Relaxed structures from a DFT study of one Ta atom on free-standing monolayer 1T-PtSe2 with one Pt vacancy

They can include metastable forms and reference structures, such as a clean host or a free molecule. Learned potentials proposed many of the starting structures, and made any amorphous part.

A slab (Pt15Se32Ta, net moment 3 μB), relaxed in r2SCAN+rVV10:
48
Lattice="14.737 0 0 -7.3685 12.7626 0 0 0 17" pbc="T T F"
Se 12.771 1.113 6.829
Se 7.363 10.646 7.02
Se 5.47 1.092 7.11
Se 9.095 1.131 7.054
Se -0.007 4.262 7.108
Se 3.634 4.277 7.138
Se 7.328 4.268 7.1
Se 11.051 4.25 7.113
Se -1.861 7.46 7.105
Se 1.815 7.475 7.122
Se 9.197 7.453 7.113
Se -3.717 10.669 7.108
Se -0.026 10.66 7.113
Se 3.691 10.655 7.115
Se 1.715 1.071 7.152
Se 5.515 7.544 7.153
Pt 3.602 0.02 8.443
Pt 7.323 0.032 8.424
Pt 11.121 0.009 8.414
Pt 5.486 3.212 8.446
Pt 9.176 3.212 8.426
Pt 12.887 3.161 8.41
Pt -0.021 6.397 8.439
Pt 3.671 6.427 8.444
Pt 7.347 6.407 8.441
Pt 11.041 6.384 8.438
Pt -1.871 9.597 8.428
Pt 1.825 9.607 8.435
Pt 9.182 9.597 8.416
Pt 1.801 3.202 8.472
Pt 5.535 9.653 8.476
Ta 6.884 12.725 8.486
Se 11.026 2.128 9.731
Se 7.334 2.154 9.749
Se -1.853 5.269 9.731
Se -3.724 8.533 9.742
Se 1.852 11.768 9.714
Se 3.647 2.136 9.774
Se 5.507 5.347 9.769
Se 9.188 5.33 9.761
Se 1.831 5.354 9.774
Se -0.024 8.536 9.762
Se 3.689 8.566 9.763
Se 7.37 8.553 9.791
Se -5.636 11.715 9.763
Se -1.887 11.722 9.758
Se -0.017 2.144 9.851
Se 5.485 11.617 10.171

A slab (Pt15Se32Ta, net moment 3 μB), relaxed in r2SCAN+rVV10:
48
Lattice="14.737 0 0 -7.3685 12.7626 0 0 0 17" pbc="T T F"
Se 7.372 10.454 6.936
Se 1.832 0.993 7.23
Se 12.912 0.993 7.23
Se 5.553 1.06 7.208
Se 9.191 1.06 7.208
Se 0.004 4.199 7.238
Se 3.674 4.225 7.241
Se 7.372 4.223 7.215
Se 11.07 4.225 7.241
Se -1.834 7.411 7.231
Se 1.842 7.411 7.231
Se 5.523 7.46 7.235
Se 9.221 7.46 7.235
Se -3.677 10.619 7.224
Se 0.004 10.598 7.241
Se 3.685 10.619 7.224
Pt 7.372 6.374 8.543
Pt 5.556 9.589 8.541
Pt 9.188 9.589 8.541
Pt 0.004 12.74 8.548
Pt 1.831 3.121 8.561
Pt 12.913 3.121 8.561
Pt 5.528 3.167 8.554
Pt 9.216 3.167 8.554
Pt 0.004 6.336 8.555
Pt 3.69 6.36 8.557
Pt 11.055 6.36 8.557
Pt -1.841 9.545 8.558
Pt 1.848 9.545 8.558
Ta 7.372 12.279 8.626
Pt -3.664 12.739 8.566
Pt 3.671 12.739 8.566
Se 0.004 2.006 9.869
Se 3.694 2.102 9.884
Se 7.372 2.102 9.874
Se 11.051 2.102 9.884
Se -1.841 5.272 9.877
Se 1.849 5.272 9.877
Se 5.541 5.299 9.871
Se 9.203 5.299 9.871
Se -3.723 8.514 9.857
Se 0.004 8.473 9.885
Se 3.73 8.514 9.857
Se 7.372 8.513 9.893
Se -1.831 11.68 9.879
Se 1.838 11.68 9.879
Se -5.424 11.638 10.064
Se 5.431 11.638 10.064

A slab (Pt15Se32Ta, net moment 3 μB), relaxed in r2SCAN+rVV10:
48
Lattice="14.737 0 0 -7.3685 12.7626 0 0 0 17" pbc="T T F"
Se 3.694 4.108 6.61
Se 7.375 4.146 6.636
Se 11.054 4.125 6.599
Se 0.022 4.187 6.646
Se -1.84 7.407 6.565
Se 1.853 7.406 6.579
Se 5.585 7.443 6.604
Se 9.167 7.444 6.594
Se 0.012 10.593 6.609
Se 9.337 0.95 6.734
Se 5.484 0.966 6.704
Se -3.768 10.612 6.668
Se 3.771 10.591 6.697
Se 13.082 0.849 6.878
Se 1.623 0.819 6.965
Pt 3.707 6.318 7.875
Pt 7.379 6.307 7.936
Pt 11.038 6.338 7.871
Pt 0.007 6.355 7.916
Pt -1.864 9.52 7.917
Pt 1.867 9.512 7.937
Pt 1.826 3.134 8.05
Pt 5.531 3.103 7.992
Pt 9.235 3.103 7.984
Pt -1.804 3.182 8.026
Pt 5.598 9.524 8.026
Pt 9.124 9.546 7.976
Pt 0.024 12.69 7.977
Pt -3.707 12.675 8.087
Pt 3.751 12.661 8.117
Ta 7.152 11.968 8.248
Se -1.887 5.338 9.211
Se 1.895 5.323 9.224
Se 9.23 5.26 9.241
Se -0.003 8.46 9.244
Se 7.385 2.057 9.321
Se 5.523 5.263 9.25
Se 3.552 8.321 9.323
Se -3.587 8.373 9.283
Se 7.387 8.407 9.288
Se -1.806 11.61 9.298
Se 1.84 11.611 9.318
Se 3.683 2.076 9.372
Se 11.106 2.088 9.378
Se -5.413 11.464 9.478
Se 0.005 2.823 9.691
Se 5.258 11.26 9.711
Se -0.357 0.678 10.435

A slab (Pt15Se32Ta, net moment 3 μB), relaxed in r2SCAN+rVV10:
48
Lattice="14.737 0 0 -7.3685 12.7626 0 0 0 17" pbc="T T F"
Se 5.495 1.012 6.997
Se 9.25 1.012 6.997
Se 1.871 1.081 7.003
Se 12.873 1.081 7.003
Se 3.685 4.162 6.975
Se 7.372 4.186 6.997
Se 11.059 4.162 6.975
Se -1.827 7.396 6.999
Se 1.835 7.396 6.999
Se 5.547 7.39 6.981
Se 9.197 7.39 6.981
Se -3.717 10.587 6.997
Se 0.004 10.607 6.959
Se 3.725 10.587 6.997
Se 0.004 4.239 7.06
Ta 7.372 10.602 7.357
Pt 5.524 3.128 8.329
Pt 9.22 3.129 8.329
Pt 3.671 6.313 8.306
Pt 7.372 6.301 8.322
Pt 11.073 6.313 8.306
Pt -1.834 9.529 8.309
Pt 1.842 9.529 8.309
Pt -3.688 12.718 8.348
Pt 0.004 12.715 8.31
Pt 3.696 12.718 8.348
Se 0.003 0.062 8.425
Pt -1.833 3.209 8.405
Pt 1.841 3.209 8.405
Pt 0.004 6.367 8.367
Pt 5.488 9.456 8.369
Pt 9.256 9.456 8.369
Se 5.519 5.257 9.64
Se 9.225 5.257 9.64
Se 0.004 8.512 9.643
Se -1.849 11.657 9.632
Se 1.856 11.657 9.632
Se 3.689 2.084 9.682
Se 7.372 2.068 9.656
Se 11.056 2.084 9.683
Se -1.848 5.315 9.683
Se 1.855 5.315 9.683
Se 7.372 8.414 9.674
Se -3.495 8.35 9.761
Se 3.502 8.35 9.761
Se -5.357 11.524 9.8
Se 5.364 11.524 9.8
Se 0.004 2.714 10.041

A slab (Pt15Se32Ta, net moment 3 μB), relaxed in r2SCAN+rVV10:
48
Lattice="14.737 0 0 -7.3685 12.7626 0 0 0 17" pbc="T T F"
Se 12.761 1.135 6.934
Se 5.518 1.047 7.242
Se 9.245 1.03 7.236
Se 1.797 1.068 7.229
Se 0.011 4.246 7.223
Se 11.094 4.233 7.236
Se 3.718 4.257 7.207
Se 7.366 4.25 7.217
Se -1.846 7.445 7.23
Se 1.834 7.444 7.24
Se 5.536 7.406 7.207
Se 9.216 7.452 7.242
Se -3.709 10.644 7.237
Se -0.007 10.63 7.23
Se 3.692 10.621 7.223
Se 7.337 10.665 7.23
Pt 12.92 3.14 8.541
Pt 9.229 3.174 8.544
Pt 3.689 6.373 8.548
Pt 3.736 12.757 8.541
Pt 3.639 0.003 8.561
Ta 14.341 0.225 8.626
Pt 1.854 3.198 8.565
Pt 5.529 3.181 8.556
Pt -0.001 6.373 8.557
Pt 7.373 6.375 8.556
Pt 11.057 6.371 8.557
Pt 5.52 9.549 8.565
Pt -1.858 9.575 8.553
Pt 1.843 9.568 8.557
Pt 9.18 9.601 8.561
Pt 0.007 12.755 8.557
Se 3.688 2.126 9.884
Se 7.382 2.126 9.872
Se 11.081 2.104 9.894
Se -1.834 5.259 9.857
Se 1.853 5.314 9.878
Se 5.528 5.311 9.875
Se 9.213 5.298 9.872
Se -3.702 8.51 9.876
Se -0.008 8.507 9.883
Se 3.687 8.492 9.878
Se 7.366 8.497 9.884
Se -5.609 11.741 9.869
Se -1.857 11.705 9.876
Se 1.893 11.713 9.857
Se 0.021 2.224 10.066
Se 5.449 11.624 10.065

A slab (Pt15Se32Ta, net moment 3 μB), relaxed in r2SCAN+rVV10:
48
Lattice="14.737 0 0 -7.3685 12.7626 0 0 0 17" pbc="T T F"
Se 12.801 1.151 6.426
Se 9.164 1.053 6.55
Se 10.985 4.221 6.541
Se 7.276 4.214 6.601
Se -1.849 7.419 6.564
Se 1.832 7.407 6.581
Se 5.512 7.43 6.614
Se 9.123 7.47 6.617
Se 0.004 10.599 6.581
Se 3.757 10.618 6.582
Se 5.44 1.012 6.664
Se 3.582 4.124 6.694
Se -0.007 4.196 6.652
Se -3.734 10.576 6.705
Se 1.634 0.776 6.971
Pt 11.05 -0.001 7.888
Pt 9.15 3.167 7.901
Pt 3.665 6.337 7.914
Pt 7.318 6.345 7.943
Pt -0.009 6.361 7.92
Pt 11.01 6.362 7.866
Pt -1.826 9.516 7.935
Pt 1.879 9.544 7.891
Pt 0.003 12.722 7.914
Pt 5.463 3.134 7.987
Pt 12.823 3.214 7.952
Pt 5.535 9.538 7.963
Pt 1.737 3.097 8.105
Pt 9.224 9.467 8.091
Pt -3.662 12.644 8.121
Ta 14.297 0.683 8.388
Se 9.183 5.295 9.226
Se -1.909 5.363 9.227
Se 0.034 8.468 9.248
Se 1.886 11.678 9.195
Se 7.346 2.088 9.252
Se 10.97 2.12 9.257
Se 1.829 5.332 9.276
Se 5.485 5.283 9.277
Se -3.523 8.345 9.326
Se 3.599 8.407 9.274
Se 7.324 8.476 9.278
Se -1.727 11.618 9.3
Se 5.436 11.643 9.311
Se 3.642 2.056 9.4
Se -0.243 2.663 9.744
Se -4.906 11.225 9.715
Se -6.569 12.582 10.574

A slab (Pt15Se32Ta, net moment 3 μB), relaxed in r2SCAN+rVV10:
48
Lattice="14.737 0 0 -7.3685 12.7626 0 0 0 17" pbc="T T F"
Se 5.534 1.047 6.237
Se 9.207 1.036 6.238
Se 7.343 4.196 6.235
Se -1.859 7.421 6.223
Se 1.831 7.414 6.229
Se 9.153 7.398 6.224
Se -0.013 10.604 6.234
Se -0.017 4.203 6.339
Se 3.601 4.155 6.318
Se 11.062 4.174 6.266
Se 5.532 7.45 6.271
Se -3.799 10.612 6.292
Se 3.761 10.61 6.273
Se 1.697 0.931 6.443
Se 13.054 0.949 6.469
Pt 11.023 6.35 7.538
Pt 1.859 9.548 7.547
Pt 5.506 3.147 7.594
Pt 9.193 3.149 7.583
Pt 3.673 6.35 7.561
Pt 7.342 6.325 7.575
Pt -0.017 6.377 7.578
Pt -1.887 9.548 7.553
Pt 9.13 9.452 7.637
Pt -3.666 12.75 7.629
Pt 0.001 12.723 7.568
Pt 3.69 12.723 7.61
Pt 1.785 3.151 7.732
Pt 12.883 3.19 7.699
Pt 5.548 9.524 7.651
Ta 0.062 0.357 8.375
Se 7.356 2.09 8.9
Se 5.504 5.281 8.907
Se 9.195 5.285 8.892
Se -1.888 5.371 8.915
Se 1.835 5.353 8.93
Se -3.637 8.417 8.91
Se 3.6 8.43 8.921
Se 7.333 8.434 8.932
Se -0.015 8.498 8.885
Se -1.832 11.666 8.89
Se 1.838 11.661 8.882
Se 3.7 2.098 8.998
Se 11.003 2.093 8.952
Se -5.368 11.499 9.001
Se 5.411 11.614 9.032
Se -0.093 2.593 9.391
Se -6.763 12.439 10.777

A slab (Pt15Se32Ta, net moment 3 μB), relaxed in r2SCAN+rVV10:
48
Lattice="14.737 0 0 -7.3685 12.7626 0 0 0 17" pbc="T T F"
Se 10.957 4.201 6.239
Se -1.869 7.41 6.243
Se 9.115 7.367 6.217
Se 9.248 0.978 6.346
Se 7.321 4.157 6.275
Se 1.83 7.41 6.262
Se 5.518 7.438 6.31
Se -3.785 10.59 6.311
Se -0.006 10.591 6.288
Se 3.779 10.612 6.349
Se 1.706 0.904 6.444
Se 5.44 0.978 6.36
Se 3.603 4.135 6.35
Se -0.038 4.194 6.355
Se 13.063 0.966 6.536
Pt 10.994 6.344 7.544
Pt 5.478 3.114 7.648
Pt 9.174 3.124 7.628
Pt 3.664 6.332 7.594
Pt 7.324 6.297 7.602
Pt -0.028 6.366 7.599
Pt 9.156 9.435 7.625
Pt -1.887 9.526 7.588
Pt 1.867 9.537 7.598
Pt -0.012 12.699 7.636
Pt 1.769 3.133 7.749
Pt 12.822 3.213 7.679
Pt 5.57 9.505 7.692
Pt -3.737 12.672 7.724
Pt 3.731 12.711 7.716
Ta 0.184 0.28 8.396
Se 1.819 5.336 8.95
Se 5.487 5.254 8.945
Se 9.181 5.269 8.91
Se -1.916 5.371 8.922
Se -3.66 8.404 8.917
Se 7.364 8.405 8.939
Se -0.012 8.475 8.921
Se 7.337 2.067 8.964
Se 11.006 2.111 9
Se 3.605 8.408 8.963
Se -1.853 11.626 8.954
Se 1.844 11.639 8.955
Se 3.651 2.064 9.053
Se -5.388 11.361 9.137
Se 5.542 11.585 9.1
Se -0.124 2.581 9.353
Se 0.941 0.68 10.783

A slab (Pt15Se32Ta, net moment 3 μB), relaxed in r2SCAN+rVV10:
48
Lattice="14.737 0 0 -7.3685 12.7626 0 0 0 17" pbc="T T F"
Se 3.676 4.131 6.599
Se 11.037 4.113 6.611
Se -0.028 4.193 6.647
Se 7.356 4.153 6.636
Se -1.859 7.412 6.579
Se 1.834 7.413 6.565
Se 5.564 7.45 6.594
Se 9.147 7.449 6.604
Se -0.018 10.599 6.609
Se 5.394 0.956 6.734
Se 9.247 0.972 6.704
Se -3.778 10.597 6.697
Se 3.761 10.618 6.668
Se 1.649 0.855 6.879
Se 13.107 0.825 6.965
Pt 3.693 6.344 7.871
Pt 7.352 6.313 7.936
Pt 11.024 6.324 7.875
Pt -0.013 6.361 7.917
Pt -1.873 9.518 7.937
Pt 1.858 9.526 7.917
Pt 5.496 3.109 7.984
Pt 9.2 3.11 7.992
Pt 1.798 3.188 8.026
Pt 9.133 9.53 8.027
Pt 5.606 9.552 7.976
Pt -0.03 12.696 7.977
Pt 12.905 3.14 8.051
Pt -3.758 12.668 8.118
Pt 3.701 12.681 8.088
Ta 7.578 11.974 8.249
Se -1.902 5.329 9.225
Se 1.881 5.344 9.212
Se 5.501 5.266 9.242
Se -0.003 8.467 9.244
Se 7.346 2.063 9.321
Se 9.208 5.269 9.25
Se -3.557 8.327 9.323
Se 3.581 8.379 9.283
Se 7.343 8.413 9.288
Se -1.847 11.617 9.317
Se 1.8 11.616 9.297
Se 3.625 2.094 9.378
Se 11.048 2.082 9.372
Se 5.407 11.47 9.479
Se -0.011 2.83 9.692
Se -5.265 11.266 9.712
Se 0.349 0.684 10.435

A slab (Pt15Se32Ta, net moment 3 μB), relaxed in r2SCAN+rVV10:
48
Lattice="14.737 0 0 -7.3685 12.7626 0 0 0 17" pbc="T T F"
Se 12.822 1.137 6.934
Se 7.394 10.539 6.936
Se 1.766 1.022 7.129
Se 9.266 1.049 7.143
Se 5.516 1.057 7.123
Se 0.003 4.265 7.115
Se 3.672 4.253 7.122
Se 7.367 4.255 7.116
Se 11.061 4.27 7.122
Se 9.226 7.448 7.122
Se -1.836 7.451 7.126
Se 1.849 7.464 7.128
Se 5.54 7.504 7.143
Se -3.675 10.636 7.116
Se 0.018 10.635 7.129
Se 3.718 10.657 7.106
Pt 7.38 0.007 8.443
Pt -1.842 3.213 8.435
Pt 1.818 3.162 8.438
Pt 5.516 3.187 8.445
Pt 9.217 3.194 8.443
Pt 0.009 6.387 8.445
Pt 3.694 6.392 8.443
Pt 7.373 6.389 8.443
Pt -5.509 9.564 8.435
Pt -1.835 9.581 8.446
Ta 6.976 12.54 8.374
Pt -3.723 12.759 8.438
Pt 11.109 0.004 8.459
Pt -3.675 6.389 8.453
Pt 1.866 9.588 8.456
Pt 5.557 9.622 8.46
Se -0.026 2.098 9.769
Se 3.665 2.119 9.761
Se 7.366 2.133 9.769
Se 11.066 2.141 9.777
Se 1.852 5.31 9.758
Se 5.528 5.316 9.77
Se 9.207 5.318 9.76
Se -1.828 5.357 9.793
Se -3.647 8.506 9.793
Se 0.002 8.512 9.783
Se 3.73 8.529 9.764
Se 7.385 8.516 9.778
Se -5.567 11.696 9.769
Se -1.846 11.716 9.759
Se 1.881 11.732 9.764
Se 5.397 11.627 10.066

A slab (Pt15Se32), relaxed in r2SCAN+rVV10:
47
Lattice="14.737 0 0 -7.3685 12.7626 0 0 0 17" pbc="T T F"
Se 1.988 1.115 7.069
Se 12.757 1.115 7.069
Se 7.372 10.44 7.069
Se 5.515 1.035 7.173
Se 9.229 1.035 7.173
Se 0.004 4.202 7.165
Se 3.682 4.209 7.173
Se 7.372 4.223 7.191
Se 11.062 4.209 7.173
Se -1.843 7.411 7.172
Se 1.85 7.411 7.172
Se 5.539 7.426 7.173
Se 9.205 7.426 7.173
Se -3.699 10.615 7.165
Se 0.004 10.609 7.172
Se 3.706 10.615 7.165
Pt 1.82 3.115 8.5
Pt 12.924 3.115 8.5
Pt 5.521 3.154 8.508
Pt 9.224 3.154 8.508
Pt 0.004 6.34 8.492
Pt 3.688 6.35 8.5
Pt 7.372 6.361 8.509
Pt 11.057 6.35 8.5
Pt -1.848 9.546 8.492
Pt 1.855 9.546 8.492
Pt 5.556 9.586 8.501
Pt 9.188 9.586 8.5
Pt -3.732 12.732 8.5
Pt 0.004 12.732 8.5
Pt 3.74 12.732 8.5
Se 3.669 2.085 9.835
Se 7.372 2.091 9.828
Se 11.075 2.085 9.835
Se -1.829 5.275 9.827
Se 1.836 5.275 9.827
Se 5.526 5.289 9.828
Se 9.219 5.289 9.828
Se -3.686 8.492 9.828
Se 0.004 8.477 9.81
Se 3.694 8.492 9.828
Se 7.372 8.499 9.836
Se -1.854 11.666 9.827
Se 1.861 11.666 9.827
Se 0.004 2.259 9.931
Se -5.38 11.586 9.931
Se 5.387 11.586 9.931
